Relaxed structures from a DFT study of the Ga vacancy at the Ga core of the 90° Shockley partial in GaAs (F-43m)

They can include metastable forms and reference structures, such as a clean host or a free molecule. Learned potentials proposed many of the starting structures, and made any amorphous part.

The defect in the dipole's cell (As288Ga287, net moment 1 μB), relaxed in r2SCAN:
575
Lattice="19.6274 -19.6999 0.0151 21.968 19.6999 -0.0305 0 0 16.0337" pbc="T T T"
As 10.983 -10.259 0.018
As 17.974 -10.249 0.006
Ga 20.296 -9.436 0.004
As 20.321 -6.976 0.009
As 27.202 -6.986 0.005
Ga 22.64 -6.157 0.005
Ga 29.505 -6.193 0.024
Ga 8.618 -6.104 0.009
As 22.751 -3.695 0.005
As 29.56 -3.735 0.016
As 8.557 -3.643 0.01
Ga 18.152 -2.865 0
Ga 25.07 -2.864 -0.003
Ga 8.172 0.45 0.018
As 35.46 2.828 -0.003
As 21.113 2.867 -0.001
As 14.292 3.022 -0.006
Ga 16.596 3.738 0.016
Ga 23.451 3.704 -0.005
As 30.601 6.1 0.028
As 16.696 6.18 0.016
As 23.572 6.16 -0.001
Ga 12.142 7.017 -0.006
Ga 18.991 6.987 0.006
Ga 25.905 6.975 0.001
Ga 32.942 6.953 -0.004
As 12.139 9.442 0.003
As 19.023 9.438 0.006
As 25.95 9.438 -0.004
Ga 14.436 10.222 0.034
Ga 21.321 10.267 -0.005
Ga 28.277 10.263 0.006
As 21.293 12.725 -0.012
As 28.266 12.731 -0.01
Ga 16.696 13.474 -0.008
Ga 23.599 13.55 -0.017
Ga 18.863 16.803 -0.027
Ga 30.584 3.616 0.084
As 14.411 12.66 0.073
Ga 31.873 -3.009 0.216
Ga 13.837 0.634 0.236
As 32.434 -0.62 0.723
Ga 11.449 0.596 1.567
As 34.733 -0.61 1.735
As 12.252 -3.607 1.892
Ga 24.291 0.425 1.934
Ga 39.319 0.435 1.941
As 10.951 2.976 1.928
Ga 6.524 3.758 1.944
As 22.021 19.282 1.929
As 17.009 -16.814 1.997
Ga 19.319 -15.987 1.996
As 19.189 -13.533 2.002
As 26.062 -13.503 1.983
Ga 14.481 -12.743 2.01
Ga 21.498 -12.72 1.997
As 14.468 -10.26 2.004
As 21.448 -10.263 2.004
As 28.31 -10.244 1.998
Ga 30.616 -9.49 2.013
Ga 9.818 -9.399 2.026
Ga 16.804 -9.429 2.012
Ga 23.752 -9.443 2.001
As 30.607 -7.064 2.016
As 16.832 -6.958 2.016
As 23.769 -6.987 2.007
As 9.833 -6.91 2.011
Ga 19.17 -6.15 2.013
Ga 26.071 -6.172 2.005
Ga 12.184 -6.078 1.959
As 5.052 -3.666 2.017
As 19.282 -3.688 2.016
As 26.156 -3.714 2.004
Ga 35.111 -3.029 2.006
Ga 21.622 -2.862 2.004
Ga 28.461 -2.929 2.016
Ga 7.377 -2.788 2.032
Ga 14.662 -2.831 1.996
As 28.775 -0.471 1.952
As 21.926 -0.411 1.982
Ga 4.725 0.424 2.011
Ga 17.434 0.42 2.023
As 4.273 2.867 1.983
As 17.692 2.871 2.014
As 24.617 2.87 1.989
Ga 34.166 3.572 2.004
Ga 20.001 3.697 2.009
Ga 26.995 3.667 1.998
Ga 13.208 3.819 2.007
As 27.081 6.135 1.999
As 34.108 6.071 1.991
As 13.266 6.243 2.015
As 20.12 6.153 2.008
Ga 29.432 6.938 2.038
Ga 8.714 7.026 1.953
Ga 15.569 6.988 2.021
Ga 22.429 6.987 2.005
As 15.583 9.426 2.032
As 22.473 9.446 2.001
As 29.463 9.425 2.01
Ga 17.873 10.245 2.011
Ga 24.789 10.272 1.998
As 17.84 12.694 2.007
As 24.773 12.735 1.99
Ga 20.126 13.529 1.992
Ga 27.093 13.572 1.993
As 20.023 15.984 1.976
Ga 22.307 16.821 1.965
Ga 32.893 -6.292 2.12
As 15.12 -0.4 2.063
As 7.121 -0.326 2.103
As 31.709 2.771 2.136
As 32.857 -3.861 2.242
Ga 31.026 0.399 2.45
As 11.805 -0.408 3.764
Ga 11.186 -2.8 3.94
As 38.113 -0.423 3.892
Ga 27.621 0.405 3.906
Ga 35.72 0.419 3.869
As 20.461 -16.826 4.003
Ga 22.753 -15.998 4.001
As 15.69 -13.539 4.01
As 22.633 -13.547 4.006
Ga 18.016 -12.716 4.008
Ga 24.922 -12.722 4.002
As 10.985 -10.272 4.022
As 17.976 -10.254 4.013
As 24.871 -10.276 4.009
Ga 27.162 -9.468 4.004
Ga 13.311 -9.401 4.01
Ga 20.297 -9.441 4.011
As 20.321 -6.98 4.015
As 27.156 -7.036 4.012
As 13.328 -6.918 3.996
Ga 29.465 -6.324 4.018
Ga 22.637 -6.159 4.012
Ga 15.679 -6.113 4.027
Ga 8.678 -6.018 4.019
As 29.455 -3.91 4.005
As 36.248 -3.76 4.028
As 22.742 -3.699 4.01
As 15.771 -3.644 4.043
As 8.701 -3.511 4.016
Ga 3.8 -2.879 4
Ga 18.147 -2.852 4.027
Ga 25.057 -2.876 4.004
As 3.478 -0.422 3.955
As 25.312 -0.421 3.98
Ga 1.159 0.42 3.96
Ga 20.826 0.419 4.023
As 28.136 2.826 4.026
As 14.287 2.884 3.988
As 21.133 2.868 4.01
As 35.435 2.859 3.989
As 7.58 3.006 3.981
Ga 16.58 3.693 4.021
Ga 23.468 3.699 4
Ga 37.778 3.702 3.968
Ga 9.852 3.834 3.952
As 16.679 6.146 4.022
As 23.587 6.161 4.003
As 9.846 6.259 3.958
Ga 32.943 6.937 4.004
Ga 12.139 7.03 4.014
Ga 18.978 6.964 4.013
Ga 25.919 6.983 4.001
As 19.013 9.417 4.01
As 12.132 9.457 4.017
As 25.968 9.453 3.998
Ga 14.441 10.203 4.044
Ga 21.31 10.252 4.005
Ga 28.3 10.292 4.006
As 21.278 12.708 3.997
As 28.31 12.776 3.993
Ga 16.695 13.489 4.018
Ga 23.58 13.533 3.989
As 23.469 15.987 3.975
Ga 18.865 16.823 3.972
As 18.467 -0.405 4.074
Ga 14.077 0.421 4.1
Ga 30.566 3.608 4.131
As 30.595 6.092 4.07
As 14.428 12.633 4.082
Ga 31.666 -3.036 4.245
Ga 8.095 0.616 4.214
As 31.144 -0.633 4.772
Ga 10.295 0.619 5.324
As 28.837 -0.617 5.764
As 34.793 -0.475 5.917
Ga 39.278 0.422 5.915
As 10.939 2.934 5.915
As 22.007 19.287 5.939
As 16.982 -16.823 6.009
Ga 19.299 -15.997 6.012
As 19.177 -13.541 6.018
As 26.052 -13.505 6.023
Ga 14.52 -12.703 6.019
Ga 21.487 -12.727 6.017
As 21.438 -10.27 6.02
As 14.489 -10.235 6.015
As 28.309 -10.245 6.01
Ga 23.742 -9.453 6.018
Ga 30.611 -9.472 6.036
Ga 9.819 -9.408 6.024
Ga 16.82 -9.419 6.02
As 16.847 -6.956 6.025
As 23.754 -6.999 6.02
As 30.605 -7.042 6.043
As 9.83 -6.92 6.02
Ga 26.057 -6.202 6.02
Ga 12.176 -6.071 6.019
Ga 19.181 -6.148 6.023
As 26.117 -3.754 6.018
As 5.003 -3.711 5.999
As 19.294 -3.689 6.028
As 12.228 -3.588 6.029
Ga 28.417 -3.022 5.99
Ga 21.63 -2.865 6.021
Ga 35.087 -2.939 6.015
Ga 7.308 -2.826 5.989
As 6.751 -0.415 5.993
As 21.925 -0.414 6.037
Ga 4.48 0.409 6.005
Ga 24.259 0.435 6.008
As 4.243 2.871 5.997
As 17.684 2.863 6.029
As 24.597 2.878 6.016
Ga 13.224 3.726 5.995
Ga 19.999 3.685 6.016
Ga 26.96 3.693 6.004
Ga 34.248 3.688 6.033
Ga 6.502 3.755 6.007
As 20.116 6.145 6.016
As 34.164 6.149 6.006
As 13.256 6.174 6.001
As 27.069 6.153 6.014
Ga 8.709 7.019 5.975
Ga 15.552 6.965 6.027
Ga 22.427 6.973 6.008
Ga 29.416 6.963 6.046
As 15.575 9.407 6.044
As 22.467 9.431 6.007
As 29.456 9.439 6.018
Ga 17.869 10.224 6.015
Ga 24.782 10.251 6.002
As 17.844 12.671 6.01
As 24.752 12.71 5.993
Ga 20.122 13.531 5.999
Ga 27.068 13.536 5.988
As 20.015 15.989 5.982
Ga 22.299 16.825 5.977
Ga 32.901 -6.282 6.095
Ga 14.631 -2.787 6.072
Ga 17.301 0.418 6.097
As 31.914 2.825 6.149
As 32.872 -3.848 6.172
As 14.92 -0.337 6.239
Ga 32.56 0.445 6.452
As 10.157 -0.412 7.564
Ga 10.81 -2.783 7.92
As 25.477 -0.42 7.945
Ga 27.876 0.418 7.901
Ga 35.949 0.391 7.877
Ga 9.873 3.785 7.93
As 20.46 -16.828 8.021
Ga 22.756 -16.002 8.024
As 15.693 -13.533 8.026
As 22.643 -13.545 8.024
Ga 18.016 -12.711 8.026
Ga 24.931 -12.702 8.031
As 10.984 -10.263 8.033
As 24.89 -10.252 8.026
As 17.975 -10.25 8.028
Ga 13.314 -9.411 8.024
Ga 20.296 -9.436 8.026
Ga 27.19 -9.44 8.022
As 20.322 -6.976 8.03
As 27.202 -6.989 8.025
As 13.343 -6.933 8.015
Ga 22.64 -6.156 8.026
Ga 29.504 -6.193 8.04
Ga 8.596 -6.139 8.021
Ga 15.69 -6.126 8.035
As 36.237 -3.788 8.004
As 8.506 -3.685 8.004
As 22.75 -3.693 8.026
As 29.561 -3.735 8.032
Ga 3.814 -2.878 8.012
Ga 18.155 -2.864 8.04
Ga 25.07 -2.864 8.017
As 38.252 -0.432 7.957
Ga 1.134 0.413 8.019
Ga 7.887 0.372 7.975
Ga 20.783 0.417 8.037
As 35.46 2.826 8.016
As 7.644 2.856 7.967
As 21.112 2.864 8.03
As 28.175 2.855 7.985
As 14.34 2.987 8.022
Ga 16.618 3.745 8.03
Ga 23.448 3.7 8.02
Ga 37.776 3.709 8
As 30.601 6.099 8.044
As 9.841 6.216 7.967
As 16.701 6.183 8.031
As 23.569 6.155 8.019
Ga 32.943 6.95 8.011
Ga 12.136 6.995 7.998
Ga 18.994 6.987 8.021
Ga 25.901 6.967 8.02
As 12.133 9.425 8.008
As 19.02 9.436 8.022
As 25.942 9.427 8.013
Ga 14.43 10.214 8.048
Ga 28.27 10.247 8.022
Ga 21.317 10.261 8.011
As 21.282 12.717 8.004
As 28.246 12.709 8
Ga 16.693 13.47 8.008
Ga 23.585 13.538 7.997
As 23.477 15.994 7.983
Ga 18.862 16.802 7.992
As 15.794 -3.665 8.051
As 3.477 -0.423 8.059
As 18.44 -0.415 8.084
Ga 30.584 3.615 8.1
As 14.408 12.654 8.088
Ga 31.875 -3.01 8.232
Ga 13.795 0.613 8.295
As 32.438 -0.62 8.738
Ga 11.524 0.603 9.275
As 34.735 -0.612 9.753
As 12.181 -3.52 9.928
As 10.972 2.959 9.908
As 17.006 -16.816 10.024
Ga 19.314 -15.988 10.027
As 19.187 -13.535 10.027
As 26.081 -13.55 10.017
Ga 14.479 -12.745 10.031
Ga 21.495 -12.72 10.027
As 14.469 -10.263 10.029
As 21.449 -10.264 10.027
As 28.315 -10.27 10.019
Ga 30.616 -9.499 10.024
Ga 9.818 -9.404 10.038
Ga 16.804 -9.432 10.034
Ga 23.752 -9.442 10.03
As 30.606 -7.071 10.028
As 16.835 -6.963 10.044
As 23.77 -6.987 10.028
As 9.827 -6.918 10.021
Ga 19.172 -6.153 10.036
Ga 26.073 -6.173 10.025
Ga 12.161 -6.018 9.983
As 5.017 -3.695 10.021
As 19.285 -3.692 10.047
As 26.159 -3.715 10.021
Ga 35.111 -3.032 10.024
Ga 21.624 -2.864 10.029
Ga 28.464 -2.93 10.033
Ga 7.338 -2.85 10.039
Ga 14.614 -2.783 10.03
As 28.779 -0.473 9.966
As 21.936 -0.414 10.017
Ga 24.297 0.424 9.959
Ga 39.306 0.432 9.984
As 4.294 2.865 10.009
As 17.665 2.863 10.046
As 24.618 2.869 10.012
Ga 34.165 3.571 10.021
Ga 6.577 3.696 9.988
Ga 19.98 3.688 10.036
Ga 26.995 3.666 10.017
Ga 13.202 3.847 9.982
As 20.109 6.146 10.027
As 27.08 6.133 10.018
As 34.107 6.07 10.008
As 13.266 6.263 10.022
Ga 8.73 6.991 9.992
Ga 15.569 6.995 10.032
Ga 22.419 6.978 10.023
As 15.584 9.431 10.047
As 22.464 9.437 10.018
As 29.461 9.42 10.027
Ga 17.873 10.246 10.028
Ga 24.779 10.259 10.015
As 17.839 12.695 10.025
As 24.757 12.72 10.005
Ga 20.125 13.527 10.012
Ga 27.076 13.546 10.006
As 20.02 15.982 9.997
Ga 22.304 16.817 9.991
As 22.003 19.276 9.997
Ga 32.892 -6.296 10.135
As 7.055 -0.394 10.112
Ga 4.669 0.417 10.052
Ga 17.331 0.415 10.114
Ga 29.432 6.935 10.055
As 14.978 -0.354 10.201
As 31.709 2.771 10.153
As 32.857 -3.864 10.258
Ga 31.029 0.398 10.465
As 11.059 -0.198 11.615
Ga 11.018 -2.661 11.942
As 38.099 -0.426 11.923
Ga 27.631 0.405 11.922
Ga 35.71 0.418 11.891
As 20.481 -16.825 12.026
Ga 22.78 -16.003 12.026
As 22.646 -13.552 12.028
As 15.687 -13.543 12.029
Ga 18.012 -12.718 12.028
Ga 24.943 -12.742 12.026
As 10.981 -10.269 12.04
As 17.976 -10.259 12.031
As 24.88 -10.29 12.027
Ga 27.17 -9.479 12.022
Ga 13.301 -9.384 12.022
Ga 20.297 -9.443 12.03
As 20.325 -6.985 12.033
As 27.16 -7.044 12.028
As 13.314 -6.893 12.005
Ga 29.467 -6.329 12.033
Ga 22.639 -6.159 12.03
Ga 8.655 -6.066 12.029
Ga 15.669 -6.103 12.043
As 29.457 -3.914 12.021
As 36.247 -3.76 12.047
As 22.749 -3.702 12.028
As 8.644 -3.583 12.017
Ga 3.817 -2.887 12.027
Ga 18.124 -2.854 12.046
Ga 25.063 -2.877 12.021
As 3.526 -0.429 12.03
As 25.327 -0.423 11.996
Ga 1.189 0.422 12.01
Ga 20.816 0.417 12.047
Ga 8.415 0.52 12.009
As 28.14 2.827 12.043
As 7.743 2.91 11.988
As 14.194 2.94 12.019
As 21.122 2.866 12.031
As 35.43 2.859 12.009
Ga 16.521 3.684 12.035
Ga 23.46 3.696 12.019
Ga 37.773 3.7 11.989
As 16.661 6.143 12.038
As 9.881 6.205 11.984
As 23.58 6.157 12.021
Ga 32.942 6.94 12.022
Ga 12.144 7.043 12.032
Ga 18.964 6.96 12.029
Ga 25.912 6.976 12.019
As 19.009 9.415 12.028
As 25.959 9.444 12.016
As 12.134 9.466 12.031
Ga 21.307 10.25 12.023
Ga 28.29 10.277 12.023
As 21.28 12.708 12.015
As 28.291 12.754 12.007
Ga 16.695 13.49 12.037
Ga 23.584 13.532 12.009
As 23.48 15.988 11.996
Ga 18.865 16.822 11.994
As 15.742 -3.637 12.057
As 18.451 -0.409 12.104
Ga 13.606 0.526 12.119
Ga 30.567 3.609 12.148
Ga 10.011 3.762 12.053
As 30.595 6.094 12.088
Ga 14.444 10.206 12.061
As 14.428 12.635 12.099
Ga 31.667 -3.038 12.261
As 31.146 -0.635 12.788
As 28.841 -0.62 13.781
As 34.784 -0.476 13.937
Ga 39.281 0.424 13.935
As 16.987 -16.821 14.025
Ga 19.305 -15.997 14.025
As 26.096 -13.55 14.022
As 19.179 -13.542 14.033
Ga 14.515 -12.7 14.032
Ga 21.49 -12.729 14.03
As 21.441 -10.272 14.034
As 28.319 -10.257 14.025
As 14.486 -10.232 14.021
Ga 23.745 -9.452 14.026
Ga 9.817 -9.403 14.045
Ga 16.817 -9.42 14.032
As 16.846 -6.96 14.03
As 23.757 -7 14.034
As 9.826 -6.917 14.037
Ga 19.18 -6.153 14.035
Ga 26.06 -6.203 14.033
Ga 12.154 -6.018 14.011
As 26.121 -3.756 14.033
As 5.044 -3.684 14.026
As 19.294 -3.697 14.033
As 12.15 -3.529 14.012
Ga 28.42 -3.024 14.006
Ga 21.631 -2.869 14.032
Ga 35.085 -2.939 14.033
Ga 7.371 -2.827 14.016
As 7.126 -0.366 13.977
As 21.945 -0.419 14.039
Ga 4.727 0.422 13.983
Ga 24.272 0.435 14.019
As 10.975 2.695 13.992
As 4.313 2.866 14.002
As 17.646 2.865 14.038
As 24.601 2.879 14.029
Ga 6.599 3.689 14.009
Ga 19.975 3.684 14.029
Ga 26.963 3.694 14.02
Ga 13.096 3.789 14.024
As 20.107 6.145 14.032
As 13.26 6.22 14.03
As 27.069 6.154 14.03
As 34.16 6.151 14.024
Ga 8.743 7.003 13.988
Ga 15.555 6.979 14.047
Ga 22.422 6.975 14.025
As 22.469 9.436 14.024
As 29.455 9.441 14.036
Ga 17.874 10.232 14.032
Ga 24.786 10.26 14.021
As 17.849 12.678 14.028
As 24.768 12.724 14.012
Ga 20.128 13.535 14.017
Ga 27.089 13.554 14.011
As 20.025 15.993 14.001
Ga 22.312 16.826 13.998
As 22.014 19.286 13.963
Ga 30.616 -9.472 14.055
As 30.606 -7.043 14.061
Ga 32.902 -6.283 14.113
Ga 14.552 -2.781 14.062
Ga 17.206 0.43 14.065
Ga 34.243 3.69 14.051
Ga 29.416 6.966 14.065
As 15.582 9.419 14.063
As 32.87 -3.849 14.19
As 14.752 -0.315 14.156
As 31.912 2.826 14.166
Ga 32.554 0.445 14.471
As 10.516 -0.311 15.609
Ga 27.878 0.418 15.917
Ga 35.943 0.393 15.89
Ga 9.962 3.796 15.877
As 20.479 -16.826 16.022
Ga 22.778 -16.007 16.019
As 15.691 -13.53 16.038
As 22.653 -13.548 16.027
Ga 18.015 -12.709 16.038
Ga 24.941 -12.704 16.009
As 24.894 -10.253 16.026
Ga 13.313 -9.408 16.025
Ga 27.191 -9.435 16.025
As 13.339 -6.932 15.996
Ga 15.687 -6.127 16.032
As 36.238 -3.785 16.02
As 15.788 -3.665 16.017
Ga 3.85 -2.861 16.034
Ga 10.865 -2.703 16.02
As 3.596 -0.4 16.012
As 18.447 -0.416 16.015
As 25.48 -0.421 15.96
As 38.244 -0.433 15.967
Ga 1.21 0.421 15.997
Ga 20.791 0.42 16.013
As 7.709 2.896 16.025
As 28.176 2.855 16.001
Ga 37.776 3.712 16.012
As 9.859 6.226 16
As 23.505 16.009 16.002
